Relaxed structures: amorphous Al62Mg20Ti18 oxide

A learned potential made each cell by melting and quenching, and DFT then relaxed it at 0 K.

A cell of the glass, with its volume free (Al24Mg8O58Ti7), relaxed in r2SCAN+rVV10:
97
Lattice="10.1993 0 0 0 10.1993 0 0 0 10.1993" pbc="T T T"
O 4.783 4.235 0.048
O 2.471 0.812 0.402
Al 3.492 9.59 0.42
Ti 5.132 5.954 0.472
Al 8.182 6.667 0.589
Mg 9.625 3.956 0.729
O 9.979 9.714 0.66
O 7.79 3.045 0.802
Al 0.798 0.926 0.927
Ti 2.829 3.872 0.959
Mg 1.814 6.721 1.019
O 4.928 9.328 1.326
O 7.706 8.207 1.366
O 8.977 5.532 1.641
O 3.348 5.6 1.62
O 1.122 3.702 1.694
Al 8.806 9.463 1.903
O 5.619 6.675 2.13
O 3.663 2.957 2.185
Al 6.088 8.394 2.207
Al 7.554 2.333 2.363
O 7.938 0.657 2.479
O 0.727 7.24 2.501
O 0.828 1.295 2.738
Al 9.77 6.051 3.137
O 6.259 3.111 3.229
Al 0.586 3.183 3.304
Mg 4.323 5.797 3.448
O 8.977 2.746 3.464
O 9.57 9.308 3.471
Al 4.569 2.855 3.655
Al 0.867 8.455 3.739
O 6.637 8.542 3.889
Al 9.199 0.817 4.024
O 0.426 4.812 3.97
O 2.277 9.455 4.078
Al 1.939 1.003 4.226
O 8.387 6.131 4.211
Mg 7.566 4.249 4.355
O 3.802 1.515 4.455
O 3.474 7.141 4.466
O 1.605 2.716 4.671
O 5.938 5.603 4.754
Al 7.014 7.021 4.762
O 3.916 4.142 4.87
O 0.502 7.42 5.11
O 7.85 0.768 5.198
O 0.365 0.668 5.289
Ti 3.478 8.543 5.422
O 4.888 9.747 5.391
Al 6.693 9.587 5.545
Mg 0.008 4.738 5.82
O 5.911 2.86 5.899
Al 2.72 3.208 5.91
Al 4.822 1.279 6.023
O 8.436 3.738 6.126
Al 5.292 4.597 6.096
O 6.997 7.957 6.277
Al 7.513 2.047 6.556
Ti 0.457 7.677 6.816
O 2.126 8.756 6.824
O 3.444 1.907 6.922
Al 0.12 0.517 7.025
O 6.293 0.648 7.005
O 1.537 4.062 7.001
O 4.419 7.675 7.001
O 6.578 5.485 7.243
O 9.532 6.072 7.184
O 9.7 9.108 7.473
O 9.041 1.676 7.619
O 4.22 4.424 7.59
Al 8.076 4.624 7.657
O 1.731 6.583 7.895
Ti 6.058 7.212 7.904
O 1.38 1.042 8.085
O 7.019 3.168 8.318
Al 2.568 4.781 8.332
Ti 3.105 8.034 8.37
Mg 0.621 2.798 8.459
Al 3.048 1.394 8.732
Al 5.255 3.362 8.793
Al 0.137 5.892 8.836
O 6.8 8.499 8.807
O 3.859 9.73 8.806
Mg 5.852 0.103 8.876
O 9.372 4.327 8.925
O 4.799 1.755 9.175
O 4.437 6.829 9.209
O 2.533 3.167 9.282
Mg 8.784 9.038 9.265
Ti 8.245 2.071 9.485
O 7.614 0.5 9.749
O 9.45 7.152 9.666
O 1.527 5.297 9.837
O 6.819 6.035 9.882
O 10.051 2.109 10.174
O 2.478 8.194 10.189

A cell of the glass, with its volume free (Al24Mg8O58Ti7), relaxed in r2SCAN+rVV10:
97
Lattice="10.3611 0 0 0 10.3611 0 0 0 10.3611" pbc="T T T"
O 3.777 7.659 0.174
O 1.844 9.081 0.172
Al 1.042 0.235 0.28
Al 9.504 6.914 0.404
O 2.195 1.544 0.6
Al 7.389 2.052 0.819
Mg 4.063 2.264 0.847
O 9.07 2.582 0.755
O 8.777 5.337 0.915
Al 2.145 7.458 0.915
O 4.842 4.336 0.991
Al 6.666 4.832 1.035
Mg 5.412 7.475 1.118
O 9.316 8.505 1.147
O 2.264 5.505 1.155
O 5.636 1.022 1.261
O 0.417 0.391 1.956
Al 9.142 3.867 2.009
Al 3.5 4.727 2.059
O 7.898 0.373 2.224
O 7.244 3.487 2.21
Ti 1.584 2.036 2.366
O 3.126 3.062 2.393
Al 9.377 9.738 2.419
O 6.293 6.011 2.53
O 2.063 7.957 2.575
Al 6.234 0.123 2.733
O 0.377 3.371 2.679
O 5.712 8.773 2.689
O 8.187 7.589 3.468
O 3.411 5.652 3.571
O 8.832 4.709 3.673
Mg 1.595 9.571 3.709
O 2.227 1.068 3.825
Ti 6.532 7.472 3.825
Ti 7.039 4.57 3.879
O 10.059 9.168 3.94
Al 2.242 6.964 3.994
O 5.346 3.707 4.089
O 5.702 0.87 4.23
O 0.611 6.362 4.336
Mg 0.342 4.41 4.414
Al 9.677 7.549 4.483
O 2.105 3.529 4.924
Ti 3.757 4.309 4.994
O 6.583 6.002 5.129
O 2.491 8.309 5.083
Al 5.846 2.364 5.286
O 7.361 3.303 5.413
O 6.399 8.848 5.392
Ti 2.438 1.739 5.636
Al 5.366 10.247 5.699
O 4.183 2.578 5.896
O 1.152 0.321 6.038
O 8.899 7.465 6.044
O 10.232 3.635 6.14
O 3.775 5.62 6.159
O 3.713 0.056 6.26
Al 8.601 3.591 6.622
Al 7.652 8.505 6.613
Al 2.429 9.114 6.641
O 6.253 1.09 6.703
Al 6.779 5.744 6.884
O 0.582 8.48 7.306
O 2.04 2.439 7.361
O 8.359 5.141 7.447
O 1.276 5.649 7.36
Al 1.009 3.862 7.472
Al 2.941 6.195 7.566
Mg 9.941 6.716 7.595
O 6.612 7.389 7.573
O 8.34 9.836 7.56
O 5.702 4.628 7.665
Ti 0.317 10.161 7.659
O 3.187 7.912 7.812
Al 7.547 1.042 7.907
O 8.568 2.411 7.887
Mg 3.492 1.274 8.211
O 2.127 10.167 8.282
O 3.247 5.166 9.003
O 0.5 4.016 9.193
O 8.73 7.398 9.22
O 4.425 10.172 9.246
O 4.414 2.594 9.287
Ti 5.043 4.247 9.277
Al 6.981 7.306 9.265
Al 3.17 8.91 9.337
O 10.13 0.222 9.428
Mg 8.902 3.655 9.474
O 7.261 0.816 9.666
Al 1.645 5.167 9.889
Mg 8.597 9.451 9.868
O 6.866 3.531 10.084
O 0.782 6.723 10.148
O 6.215 6.077 10.17
Al 5.824 10.287 10.178
O 6.598 8.713 10.266

A cell of the glass, with its volume free (Al26Mg8O61Ti7), relaxed in r2SCAN+rVV10:
102
Lattice="10.3213 0 0 0 10.3213 0 0 0 10.3213" pbc="T T T"
O 9.607 9.416 0.046
Al 2.263 3.2 0.155
O 3.737 7.139 0.262
O 6.638 9.478 0.308
O 9.249 4.78 0.373
O 1.485 0.385 0.527
Al 4.554 5.556 0.541
O 2.783 4.828 0.628
Al 0.99 8.929 0.746
O 6.007 6.71 0.92
Ti 5.051 8.46 0.854
Al 8.183 9.071 1.127
O 0.723 7.091 1.197
Al 8.209 1.909 1.43
O 6.582 2.517 1.415
O 3.91 9.818 1.387
O 1.463 3.027 1.706
Mg 9.037 6.25 1.704
O 8.346 0.289 2.163
Mg 2.694 0.982 2.191
O 3.966 2.523 2.184
O 4.792 4.994 2.239
O 7.966 7.919 2.437
O 1.812 8.901 2.394
Ti 2.855 4.141 2.741
O 5.039 8.077 2.739
O 7.588 5.365 2.797
Ti 5.997 6.303 2.782
Al 5.569 2.47 2.884
O 8.964 2.829 2.851
O 2.364 5.865 2.904
Al 0.428 2.645 3.087
Al 3.481 8.925 3.107
Ti 1.202 7.194 3.162
O 1.099 1.072 3.325
O 10.048 6.131 3.574
O 6.208 1.045 3.702
Al 7.995 4.02 3.818
Al 7.889 0.581 3.865
O 10.069 8.675 4.036
O 3.827 0.014 4.076
O 1.291 3.781 4.071
Al 8.373 8.202 4.107
O 6.338 3.527 4.153
O 3.712 3.733 4.403
O 2.796 7.764 4.352
Al 0.386 10.271 4.407
O 5.296 6.087 4.674
O 7.329 9.488 4.79
O 9.276 0.882 4.879
Al 5.485 10.154 4.885
Al 5.139 4.393 5.139
O 8.038 6.944 5.232
Al 9.519 6.002 5.287
O 8.87 4.306 5.354
Al 2.275 3.87 5.542
Ti 3.908 7.224 5.713
O 5.129 8.562 5.711
O 1.416 9.921 5.741
Mg 3.09 0.607 5.876
O 3.088 5.381 6.225
O 0.46 6.808 6.24
O 5.057 0.861 6.284
O 2.55 2.362 6.387
O 7.542 2.124 6.553
Mg 6.728 7.532 6.641
Mg 8.664 0.401 6.75
Al 0.973 8.538 6.711
Al 8.904 3.205 6.798
O 5.251 3.844 6.848
O 0.935 4.175 6.837
O 2.595 7.871 7.018
Al 5.899 2.148 7.112
Al 1.566 5.814 7.351
O 9.927 1.859 7.476
O 5.086 6.705 7.49
Al 1.289 2.436 7.588
O 9.981 9.256 7.693
O 8.272 6.973 7.825
Al 4.456 5.107 7.943
O 7.439 9.527 8.029
O 1.894 0.73 8.268
O 8.769 4.171 8.277
O 2.86 5.775 8.637
Mg 3.68 7.76 8.596
O 5.99 1.584 8.803
Al 8.757 8.495 8.75
O 0.516 6.221 8.904
Al 6.157 10.185 9.024
Ti 9.02 5.925 9.124
O 4.545 9.439 9.161
Mg 0.046 0.616 9.278
O 1.016 3.113 9.274
O 5.081 4.525 9.528
Ti 2.89 0.18 9.641
O 1.969 8.495 9.64
Al 9.617 3.417 9.662
O 3.452 1.975 10.003
Mg 5.31 2.695 10.238
Al 1.934 6.489 10.162
O 8.495 7.35 10.24
O 9.087 1.894 10.271

A cell of the glass, with its volume free (Al24Mg8O58Ti7), relaxed in r2SCAN+rVV10:
97
Lattice="10.1876 0 0 0 10.1876 0 0 0 10.1876" pbc="T T T"
Mg 4.154 7.611 0.01
O 9.261 0.162 0.146
Al 6.879 6.761 0.17
O 2.184 7.055 0.187
O 1.59 9.88 0.261
O 7.98 8.071 0.536
O 5.688 3.344 0.83
O 2.418 4.202 0.973
O 9.872 4.44 1.004
O 7.665 5.341 1.132
O 3.853 0.883 1.279
Ti 3.884 2.873 1.44
O 0.298 8.151 1.502
O 5.681 6.651 1.575
Al 0.276 10.031 1.578
Ti 0.922 3.174 1.65
O 3.785 8.331 1.829
Al 6.02 4.83 1.89
Al 1.995 7.764 1.897
O 0.123 1.581 2.065
Mg 8.712 7.851 2.314
O 4.378 4.586 2.534
Ti 8.824 4.736 2.597
Al 3.56 9.966 2.588
O 2.463 2.586 2.803
O 1.842 9.588 2.924
Al 5.315 7.946 2.977
O 2.072 6.461 3.092
O 7.088 4.091 3.222
O 6.998 8.474 3.178
O 9.433 9.624 3.186
O 4.876 2.221 3.255
O 0.077 3.845 3.337
O 9.057 6.278 3.387
Al 3.486 5.602 3.613
O 4.684 9.514 3.823
O 7.595 1.306 3.869
Mg 9.551 2.07 4.026
Al 6.429 2.589 3.971
Al 7.83 9.775 3.97
Al 3.508 2.821 4.212
O 4.698 6.762 4.247
Mg 0.556 6.137 4.321
Al 0.688 9.569 4.3
O 3.049 4.426 4.882
O 0.62 7.993 5.045
O 0.624 0.946 5.114
O 8.71 3.193 5.524
O 3.528 1.716 5.616
O 5.951 3.126 5.566
O 8.286 9.471 5.635
Mg 4.351 9.969 5.644
Mg 7.343 4.596 6.008
Al 4.662 6.854 6.03
O 0.754 5.438 6.126
O 2.454 9.539 6.135
Al 1.932 1.127 6.335
Al 1.707 7.981 6.445
O 2.96 6.655 6.542
Al 2.357 4.734 6.598
O 8.446 6.554 6.61
O 5.189 8.406 6.612
O 5.674 5.599 6.718
Mg 7.679 0.744 6.838
Al 4.921 2.419 6.82
O 1.307 2.928 6.797
Al 8.771 8.293 6.837
Al 9.715 2.943 6.891
O 5.623 0.719 6.979
O 3.727 3.719 7.413
Ti 9.852 5.863 7.593
O 0.304 7.972 7.644
O 9.214 1.505 7.792
O 9.112 4.207 7.997
O 2.361 1.156 8.068
O 7.778 9.179 8.072
Ti 5.604 9.261 8.188
O 5.964 2.998 8.265
O 1.732 4.806 8.445
Ti 5.342 4.813 8.352
Al 2.152 2.937 8.549
O 3.955 9.354 9.041
O 6.928 5.37 9.12
O 5.9 7.849 9.304
O 4.182 5.675 9.446
O 9.53 6.234 9.371
Al 9.494 1.729 9.533
O 6.48 0.528 9.698
Ti 2.966 0.551 9.744
Mg 0.402 7.871 9.749
Al 6.502 2.305 9.814
O 0.849 2.501 9.821
O 3.492 2.483 9.772
Al 8.613 4.645 9.806
Al 7.801 9.533 9.835
Al 2.483 5.407 9.901
O 8.174 2.827 10.025

A cell of the glass, with its volume free (Al24Mg8O58Ti7), relaxed in r2SCAN+rVV10:
97
Lattice="10.1167 0 0 0 10.1167 0 0 0 10.1167" pbc="T T T"
O 1.755 9.878 0.117
Al 1.574 4.98 0.481
Al 3.426 0.001 0.584
O 1.106 6.639 0.591
O 4.759 5.974 0.875
Mg 9.371 7.166 1.032
O 6.317 8.471 1.127
O 8.319 5.397 1.154
Al 0.234 9.826 1.176
O 6.825 0.778 1.257
Al 4.008 2.961 1.417
O 0.307 1.5 1.508
O 2.361 3.665 1.548
O 3.577 8.547 1.466
Al 7.044 2.472 1.557
Al 5.007 7.494 1.689
O 3.672 1.26 1.835
O 8.727 8.822 2.036
O 5.555 3.227 2.238
Al 1.12 2.71 2.558
O 0.899 8.999 2.588
Ti 7.13 9.705 2.598
Al 8.751 4.855 2.804
Al 2.439 8.289 2.829
O 7.898 3.103 2.982
O 0.226 4.117 3.118
O 9.523 6.577 3.21
O 2.324 6.62 3.354
O 4.938 7.242 3.436
O 8.262 0.588 3.596
Al 3.787 0.863 3.578
Al 9.527 8.347 3.572
O 5.509 9.879 3.551
O 2.071 1.884 3.81
Al 6.203 3.95 3.789
O 7.341 5.338 3.803
O 3.133 9.388 4.087
Mg 0.84 5.632 4.243
O 4.639 4.555 4.298
Ti 3.693 6.035 4.474
O 7.858 8.192 4.535
Al 4.732 8.609 4.594
Al 8.041 1.973 4.66
O 4.49 1.835 4.825
Mg 0.839 0.692 4.872
Al 7.907 6.455 5.018
O 0.292 8.883 5.034
O 6.707 3.078 5.284
O 9.612 2.172 5.362
Mg 2.954 2.928 5.406
O 2.355 4.978 5.439
O 3.809 7.385 5.715
O 9.58 6.229 5.783
O 7.266 0.804 5.965
Al 7.407 9.187 5.954
Al 5.654 1.631 6.145
O 5.686 8.84 6.089
O 6.922 6.118 6.402
O 1.638 1.578 6.502
Al 0.227 8.045 6.563
Al 0.02 2.571 6.984
Mg 6.749 4.249 6.989
O 4.185 0.866 7.145
O 3.784 3.538 7.241
O 8.587 8.54 7.172
O 0.916 4.079 7.354
Ti 2.725 4.96 7.417
Al 10.042 5.531 7.364
O 1.188 6.796 7.516
Ti 4.592 7.93 7.47
O 0.797 9.397 7.632
Ti 2.453 0.443 7.741
O 8.531 3.513 7.653
O 6.099 2.387 7.792
O 4.307 6.114 7.875
Mg 7.344 6.916 8.112
O 3.196 8.732 8.232
O 9.671 1.459 8.389
Al 9.251 9.754 8.44
Al 7.768 2.019 8.504
Al 4.446 2.052 8.582
O 9.002 6.048 8.677
O 5.974 8.204 8.671
O 7.575 0.267 8.855
O 6.581 5.105 8.931
O 2.627 1.773 8.994
Mg 1.464 8.011 9.238
O 2.726 4.924 9.276
Ti 4.82 5.12 9.465
O 4.792 0.469 9.673
Ti 8.53 4.544 9.696
Mg 0.855 2.114 9.83
Al 6.295 9.635 9.848
O 4.651 3.266 9.921
O 9.648 8.835 9.893
O 7.701 2.873 10.098
O 0.179 3.978 10.058

A cell of the glass, with its volume free (Al24Mg8O58Ti7), relaxed in r2SCAN+rVV10:
97
Lattice="10.3342 0 0 0 10.3342 0 0 0 10.3342" pbc="T T T"
O 4.641 5.886 0.148
O 3.728 1.247 0.225
O 3.571 8.711 0.173
Mg 1.549 9.069 0.202
O 3.394 3.705 0.408
O 7.081 6.73 0.543
O 6.028 0.184 0.574
Al 2.207 2.078 0.657
O 7.621 2.818 0.687
Mg 5.427 2.397 0.771
Al 4.374 10.086 0.892
Al 0.476 4.359 1.17
O 1.41 0.532 1.281
Mg 7.749 10.01 1.388
Ti 3.309 5.236 1.459
O 1.578 5.672 1.47
Al 5.837 6.146 1.649
O 1.366 3.006 1.964
O 5.562 4.375 1.987
O 1.561 8.211 2.051
Al 8.308 2.802 2.287
O 9.419 4.234 2.347
O 4.245 6.76 2.389
O 8.753 8.624 2.373
O 9.177 1.25 2.517
O 4.186 9.61 2.561
O 4.871 1.799 2.73
Al 3.19 8.145 2.703
Al 0.625 0.926 2.811
Al 0.089 8.212 2.935
O 3.37 4.429 3.135
O 6.623 6.591 3.229
O 6.933 10.302 3.294
O 7.124 2.911 3.547
Ti 5.024 3.463 3.491
Al 5.235 0.269 3.576
Al 8.004 7.52 3.551
Al 2.045 3.383 3.748
O 9.651 6.735 3.706
O 0.151 9.77 3.781
Al 9.761 5.006 3.918
Ti 8.631 10.263 4.101
O 1.329 1.786 4.179
Mg 4.892 6.423 4.367
O 3.185 7.94 4.431
O 0.997 4.616 4.552
O 3.403 2.832 4.871
O 8.131 8.576 5.002
O 5.665 4.335 5.061
Al 7.195 3.431 5.204
O 8.801 4.242 5.247
O 4.706 10.265 5.208
O 8.863 1.108 5.377
Al 3.424 9.122 5.643
Al 2.276 1.707 5.817
O 3.618 5.74 5.877
O 5.896 7.335 5.933
Mg 1.681 5.995 5.983
O 2.084 10.237 6.047
O 6.744 2.207 6.359
Al 10.012 3.69 6.472
Mg 4.027 3.869 6.45
O 0.967 7.769 6.48
Al 7.224 8.302 6.509
Mg 5.346 0.918 6.784
O 1.101 2.694 6.754
Al 4.609 6.696 6.929
O 3.604 1.876 7.15
Ti 8.265 1.172 7.188
O 3.662 8.181 7.197
O 6.979 9.92 7.197
O 0.443 5.042 7.311
Ti 1.047 9.262 7.318
O 9.672 10.019 7.617
O 8.933 2.865 7.674
O 8.119 7.498 7.906
O 5.354 5.656 8.112
O 3.029 4.407 8.173
Al 1.415 3.689 8.411
O 4.783 0.142 8.542
Al 3.195 1.142 8.728
O 2.295 9.846 8.69
O 7.339 1.363 8.811
Mg 9.84 5.937 8.776
Al 9.101 8.752 8.776
Al 4.012 8.87 8.793
O 5.752 8.242 8.909
O 7.938 5.059 8.974
Ti 7.517 3.254 9.235
Ti 6.7 6.609 9.156
O 0.256 7.988 9.246
Al 6.518 10.049 9.157
O 1.783 2.153 9.27
O 5.683 3.346 9.318
Al 4.361 4.57 9.305
O 0.314 4.34 9.784
O 8.067 9.453 9.905
